Relaxed structures from a DFT study of NH2NH adsorbed on Ir(111) precovered with 13.6 F per nm²

They can include metastable forms and reference structures, such as a clean host or a free molecule. Learned potentials proposed many of the starting structures, and made any amorphous part.

A slab (F14H3Ir96N2), relaxed in rev-vdW-DF2 with the first 64 atoms held:
115
Lattice="10.9144 0 0 -5.4572 9.4522 0 0 0 27.5" pbc="T T F"
Ir 1.364 0.788 6
Ir 4.093 0.788 6
Ir 6.822 0.788 6
Ir 9.55 0.788 6
Ir 0 3.151 6
Ir 2.729 3.151 6
Ir 5.457 3.151 6
Ir 8.186 3.151 6
Ir -1.364 5.514 6
Ir 1.364 5.514 6
Ir 4.093 5.514 6
Ir 6.822 5.514 6
Ir -2.729 7.877 6
Ir 0 7.877 6
Ir 2.729 7.877 6
Ir 5.457 7.877 6
Ir 0 0 8.228
Ir 2.729 0 8.228
Ir 5.457 0 8.228
Ir 8.186 0 8.228
Ir -1.364 2.363 8.228
Ir 1.364 2.363 8.228
Ir 4.093 2.363 8.228
Ir 6.822 2.363 8.228
Ir -2.729 4.726 8.228
Ir 0 4.726 8.228
Ir 2.729 4.726 8.228
Ir 5.457 4.726 8.228
Ir -4.093 7.089 8.228
Ir -1.364 7.089 8.228
Ir 1.364 7.089 8.228
Ir 4.093 7.089 8.228
Ir 0 1.575 10.456
Ir 2.729 1.575 10.456
Ir 5.457 1.575 10.456
Ir 8.186 1.575 10.456
Ir -1.364 3.938 10.456
Ir 1.364 3.938 10.456
Ir 4.093 3.938 10.456
Ir 6.822 3.938 10.456
Ir -2.729 6.301 10.456
Ir 0 6.301 10.456
Ir 2.729 6.301 10.456
Ir 5.457 6.301 10.456
Ir -4.093 8.665 10.456
Ir -1.364 8.665 10.456
Ir 1.364 8.665 10.456
Ir 4.093 8.665 10.456
Ir 1.364 0.788 12.684
Ir 4.093 0.788 12.684
Ir 6.822 0.788 12.684
Ir 9.55 0.788 12.684
Ir 0 3.151 12.684
Ir 2.729 3.151 12.684
Ir 5.457 3.151 12.684
Ir 8.186 3.151 12.684
Ir -1.364 5.514 12.684
Ir 1.364 5.514 12.684
Ir 4.093 5.514 12.684
Ir 6.822 5.514 12.684
Ir -2.729 7.877 12.684
Ir 0 7.877 12.684
Ir 2.729 7.877 12.684
Ir 5.457 7.877 12.684
Ir 6.827 2.341 14.908
Ir -1.355 2.36 14.938
Ir 1.372 2.358 14.947
Ir 4.097 2.355 14.937
Ir -2.705 4.731 14.911
Ir 0.02 4.724 14.942
Ir 2.732 4.727 14.938
Ir 5.446 4.736 14.904
Ir -4.085 7.085 14.941
Ir -1.357 7.089 14.944
Ir 1.369 7.088 14.93
Ir 4.101 7.09 14.925
Ir -5.45 9.447 14.946
Ir -2.726 9.447 14.946
Ir -0.003 9.447 14.936
Ir 2.743 9.439 14.938
Ir 6.825 3.934 17.024
Ir 0.002 1.571 17.092
Ir 2.74 1.57 17.093
Ir 5.477 1.582 17.087
Ir 8.183 1.588 17.084
Ir -1.373 3.937 17.087
Ir 1.38 3.933 17.091
Ir 4.127 3.932 17.081
Ir -2.728 6.276 17.091
Ir 0.011 6.293 17.091
Ir 5.471 6.272 17.085
Ir -4.088 8.652 17.094
Ir -1.357 8.656 17.091
Ir 1.367 8.672 17.077
Ir 4.095 8.655 17.085
Ir 2.739 6.292 17.212
F 0 1.562 18.987
F 2.747 1.564 18.99
F 5.507 1.587 18.99
F 8.175 1.612 18.989
F -1.395 3.935 18.991
F 1.393 3.912 19.01
F -2.737 6.244 18.995
F 5.489 6.24 19.013
F 0.035 6.301 19.014
F -4.089 8.645 18.989
F 4.082 8.633 19.008
F -1.355 8.651 18.987
F 1.358 8.694 19.04
F 4.229 3.844 19.056
N 2.621 6.51 19.146
H 2.119 7.416 19.411
H 3.511 4.876 19.852
N 2.994 5.779 20.096
H 2.805 6.096 21.053

A slab (F14H3Ir96N2), relaxed in rev-vdW-DF2 with the first 64 atoms held:
115
Lattice="10.9144 0 0 -5.4572 9.4522 0 0 0 27.5" pbc="T T F"
Ir 1.364 0.788 6
Ir 4.093 0.788 6
Ir 6.822 0.788 6
Ir 9.55 0.788 6
Ir 0 3.151 6
Ir 2.729 3.151 6
Ir 5.457 3.151 6
Ir 8.186 3.151 6
Ir -1.364 5.514 6
Ir 1.364 5.514 6
Ir 4.093 5.514 6
Ir 6.822 5.514 6
Ir -2.729 7.877 6
Ir 0 7.877 6
Ir 2.729 7.877 6
Ir 5.457 7.877 6
Ir 0 0 8.228
Ir 2.729 0 8.228
Ir 5.457 0 8.228
Ir 8.186 0 8.228
Ir -1.364 2.363 8.228
Ir 1.364 2.363 8.228
Ir 4.093 2.363 8.228
Ir 6.822 2.363 8.228
Ir -2.729 4.726 8.228
Ir 0 4.726 8.228
Ir 2.729 4.726 8.228
Ir 5.457 4.726 8.228
Ir -4.093 7.089 8.228
Ir -1.364 7.089 8.228
Ir 1.364 7.089 8.228
Ir 4.093 7.089 8.228
Ir 0 1.575 10.456
Ir 2.729 1.575 10.456
Ir 5.457 1.575 10.456
Ir 8.186 1.575 10.456
Ir -1.364 3.938 10.456
Ir 1.364 3.938 10.456
Ir 4.093 3.938 10.456
Ir 6.822 3.938 10.456
Ir -2.729 6.301 10.456
Ir 0 6.301 10.456
Ir 2.729 6.301 10.456
Ir 5.457 6.301 10.456
Ir -4.093 8.665 10.456
Ir -1.364 8.665 10.456
Ir 1.364 8.665 10.456
Ir 4.093 8.665 10.456
Ir 1.364 0.788 12.684
Ir 4.093 0.788 12.684
Ir 6.822 0.788 12.684
Ir 9.55 0.788 12.684
Ir 0 3.151 12.684
Ir 2.729 3.151 12.684
Ir 5.457 3.151 12.684
Ir 8.186 3.151 12.684
Ir -1.364 5.514 12.684
Ir 1.364 5.514 12.684
Ir 4.093 5.514 12.684
Ir 6.822 5.514 12.684
Ir -2.729 7.877 12.684
Ir 0 7.877 12.684
Ir 2.729 7.877 12.684
Ir 5.457 7.877 12.684
Ir 0.011 0.001 14.943
Ir 8.194 0.002 14.943
Ir -1.356 2.363 14.947
Ir 1.374 2.383 14.946
Ir 4.1 2.355 14.922
Ir 6.827 2.363 14.942
Ir 0.004 4.723 14.932
Ir 5.466 4.718 14.933
Ir 2.734 4.752 14.882
Ir -4.086 7.078 14.946
Ir -1.357 7.076 14.946
Ir 1.363 7.091 14.937
Ir 4.106 7.094 14.937
Ir -2.725 9.435 14.932
Ir 0.006 9.449 14.942
Ir -2.72 4.72 14.952
Ir 2.748 1.53 17.066
Ir 0.021 1.584 17.096
Ir 5.454 1.587 17.091
Ir 8.191 1.58 17.094
Ir -1.333 3.93 17.099
Ir 4.069 3.929 17.095
Ir 6.808 3.933 17.096
Ir -2.72 6.285 17.097
Ir 0.024 6.277 17.095
Ir 2.734 6.323 17.067
Ir 5.45 6.275 17.091
Ir -4.088 8.645 17.089
Ir -1.348 8.645 17.087
Ir 1.368 8.669 17.087
Ir 4.109 8.668 17.089
Ir 1.421 3.908 17.151
F 2.762 1.431 19.001
F 0.067 1.613 19.012
F 5.409 1.633 19.008
F 8.195 1.582 18.987
F -1.308 3.931 19
N 1.987 3.86 19.011
F 6.781 3.934 19.001
F 5.401 6.218 19.006
F -2.72 6.28 18.989
F 0.041 6.264 18.994
F 2.744 6.404 18.994
F -4.094 8.623 18.982
F -1.337 8.631 18.98
F 1.367 8.683 18.98
F 4.117 8.679 18.982
N 3.418 3.925 19.12
H 3.687 4.843 19.529
H 1.589 3.118 19.614
H 3.802 3.11 19.633

A slab (F14H3Ir96N2), relaxed in rev-vdW-DF2 with the first 64 atoms held:
115
Lattice="10.9144 0 0 -5.4572 9.4522 0 0 0 27.5" pbc="T T F"
Ir 1.364 0.788 6
Ir 4.093 0.788 6
Ir 6.822 0.788 6
Ir 9.55 0.788 6
Ir 0 3.151 6
Ir 2.729 3.151 6
Ir 5.457 3.151 6
Ir 8.186 3.151 6
Ir -1.364 5.514 6
Ir 1.364 5.514 6
Ir 4.093 5.514 6
Ir 6.822 5.514 6
Ir -2.729 7.877 6
Ir 0 7.877 6
Ir 2.729 7.877 6
Ir 5.457 7.877 6
Ir 0 0 8.228
Ir 2.729 0 8.228
Ir 5.457 0 8.228
Ir 8.186 0 8.228
Ir -1.364 2.363 8.228
Ir 1.364 2.363 8.228
Ir 4.093 2.363 8.228
Ir 6.822 2.363 8.228
Ir -2.729 4.726 8.228
Ir 0 4.726 8.228
Ir 2.729 4.726 8.228
Ir 5.457 4.726 8.228
Ir -4.093 7.089 8.228
Ir -1.364 7.089 8.228
Ir 1.364 7.089 8.228
Ir 4.093 7.089 8.228
Ir 0 1.575 10.456
Ir 2.729 1.575 10.456
Ir 5.457 1.575 10.456
Ir 8.186 1.575 10.456
Ir -1.364 3.938 10.456
Ir 1.364 3.938 10.456
Ir 4.093 3.938 10.456
Ir 6.822 3.938 10.456
Ir -2.729 6.301 10.456
Ir 0 6.301 10.456
Ir 2.729 6.301 10.456
Ir 5.457 6.301 10.456
Ir -4.093 8.665 10.456
Ir -1.364 8.665 10.456
Ir 1.364 8.665 10.456
Ir 4.093 8.665 10.456
Ir 1.364 0.788 12.684
Ir 4.093 0.788 12.684
Ir 6.822 0.788 12.684
Ir 9.55 0.788 12.684
Ir 0 3.151 12.684
Ir 2.729 3.151 12.684
Ir 5.457 3.151 12.684
Ir 8.186 3.151 12.684
Ir -1.364 5.514 12.684
Ir 1.364 5.514 12.684
Ir 4.093 5.514 12.684
Ir 6.822 5.514 12.684
Ir -2.729 7.877 12.684
Ir 0 7.877 12.684
Ir 2.729 7.877 12.684
Ir 5.457 7.877 12.684
Ir 0.007 0.001 14.939
Ir 2.733 0.008 14.922
Ir 8.19 0.003 14.946
Ir -1.356 2.359 14.947
Ir 1.37 2.362 14.947
Ir 4.096 2.35 14.94
Ir 6.837 2.356 14.942
Ir -2.72 4.717 14.934
Ir 0.007 4.725 14.946
Ir 2.734 4.724 14.939
Ir 5.463 4.704 14.908
Ir -4.068 7.101 14.906
Ir -1.352 7.088 14.927
Ir 1.359 7.091 14.941
Ir 4.082 7.096 14.908
Ir 0.003 9.448 14.943
Ir 5.467 6.299 17.023
Ir 0.013 1.566 17.093
Ir 2.746 1.566 17.088
Ir 5.467 1.576 17.085
Ir 8.198 1.571 17.094
Ir -1.358 3.938 17.09
Ir 1.377 3.939 17.09
Ir 4.112 3.95 17.087
Ir 6.821 3.954 17.087
Ir -2.751 6.291 17.071
Ir 0.008 6.3 17.09
Ir 2.756 6.302 17.087
Ir -4.086 8.641 17.084
Ir 4.117 8.639 17.086
Ir 1.375 8.662 17.093
Ir -1.354 8.654 17.217
F 0.022 1.56 18.988
F 2.752 1.571 19.006
F 8.211 1.57 18.99
F 5.529 1.671 19.047
F -1.354 3.938 18.987
F 1.382 3.94 18.986
F 4.13 3.985 18.991
F 6.812 3.99 18.991
F -2.784 6.27 19.047
F -0.013 6.311 19.013
F 2.785 6.301 18.991
F -4.069 8.607 19.016
F 4.146 8.609 18.991
F 1.393 8.673 19.012
N -1.486 8.436 19.149
H -2.034 7.555 19.411
H 4.96 0.554 19.861
N -1.034 9.118 20.102
H -1.216 8.799 21.06

A slab (F14H3Ir96N2), relaxed in rev-vdW-DF2 with the first 64 atoms held:
115
Lattice="10.9144 0 0 -5.4572 9.4522 0 0 0 27.5" pbc="T T F"
Ir 1.364 0.788 6
Ir 4.093 0.788 6
Ir 6.822 0.788 6
Ir 9.55 0.788 6
Ir 0 3.151 6
Ir 2.729 3.151 6
Ir 5.457 3.151 6
Ir 8.186 3.151 6
Ir -1.364 5.514 6
Ir 1.364 5.514 6
Ir 4.093 5.514 6
Ir 6.822 5.514 6
Ir -2.729 7.877 6
Ir 0 7.877 6
Ir 2.729 7.877 6
Ir 5.457 7.877 6
Ir 0 0 8.228
Ir 2.729 0 8.228
Ir 5.457 0 8.228
Ir 8.186 0 8.228
Ir -1.364 2.363 8.228
Ir 1.364 2.363 8.228
Ir 4.093 2.363 8.228
Ir 6.822 2.363 8.228
Ir -2.729 4.726 8.228
Ir 0 4.726 8.228
Ir 2.729 4.726 8.228
Ir 5.457 4.726 8.228
Ir -4.093 7.089 8.228
Ir -1.364 7.089 8.228
Ir 1.364 7.089 8.228
Ir 4.093 7.089 8.228
Ir 0 1.575 10.456
Ir 2.729 1.575 10.456
Ir 5.457 1.575 10.456
Ir 8.186 1.575 10.456
Ir -1.364 3.938 10.456
Ir 1.364 3.938 10.456
Ir 4.093 3.938 10.456
Ir 6.822 3.938 10.456
Ir -2.729 6.301 10.456
Ir 0 6.301 10.456
Ir 2.729 6.301 10.456
Ir 5.457 6.301 10.456
Ir -4.093 8.665 10.456
Ir -1.364 8.665 10.456
Ir 1.364 8.665 10.456
Ir 4.093 8.665 10.456
Ir 1.364 0.788 12.684
Ir 4.093 0.788 12.684
Ir 6.822 0.788 12.684
Ir 9.55 0.788 12.684
Ir 0 3.151 12.684
Ir 2.729 3.151 12.684
Ir 5.457 3.151 12.684
Ir 8.186 3.151 12.684
Ir -1.364 5.514 12.684
Ir 1.364 5.514 12.684
Ir 4.093 5.514 12.684
Ir 6.822 5.514 12.684
Ir -2.729 7.877 12.684
Ir 0 7.877 12.684
Ir 2.729 7.877 12.684
Ir 5.457 7.877 12.684
Ir -1.358 2.358 14.944
Ir 1.371 2.357 14.946
Ir 4.095 2.352 14.942
Ir 6.829 2.355 14.942
Ir -2.72 4.721 14.938
Ir 0.014 4.726 14.944
Ir 2.736 4.726 14.936
Ir 5.461 4.708 14.906
Ir -4.072 7.092 14.912
Ir -1.355 7.085 14.943
Ir 1.367 7.087 14.93
Ir 4.09 7.09 14.889
Ir -5.45 9.448 14.939
Ir -2.724 9.45 14.944
Ir 2.736 9.449 14.939
Ir 0 9.45 14.941
Ir 5.45 6.293 17.023
Ir 0.005 1.562 17.093
Ir 2.735 1.566 17.092
Ir 5.466 1.57 17.09
Ir 8.195 1.569 17.089
Ir -1.358 3.938 17.088
Ir 1.379 3.933 17.089
Ir 4.111 3.948 17.089
Ir 6.814 3.953 17.085
Ir -2.743 6.295 17.087
Ir 0.01 6.295 17.09
Ir -4.099 8.638 17.093
Ir 4.104 8.635 17.082
Ir -1.36 8.653 17.094
Ir 1.37 8.668 17.076
Ir 2.758 6.294 17.222
F 0.004 1.548 18.988
F 2.736 1.555 18.989
F 5.478 1.559 18.985
F 8.201 1.568 18.985
F -1.355 3.938 18.984
F 1.385 3.908 19.009
F 6.81 3.981 18.991
F -2.773 6.293 18.991
F 0.033 6.304 19.012
F -4.117 8.601 18.996
F -1.36 8.648 18.99
F 4.107 8.576 19.019
F 1.364 8.691 19.042
F 4.176 3.866 19.062
N 2.624 6.513 19.154
H 2.136 7.433 19.407
H 3.402 4.839 19.889
N 2.93 5.765 20.12
H 2.685 6.072 21.068
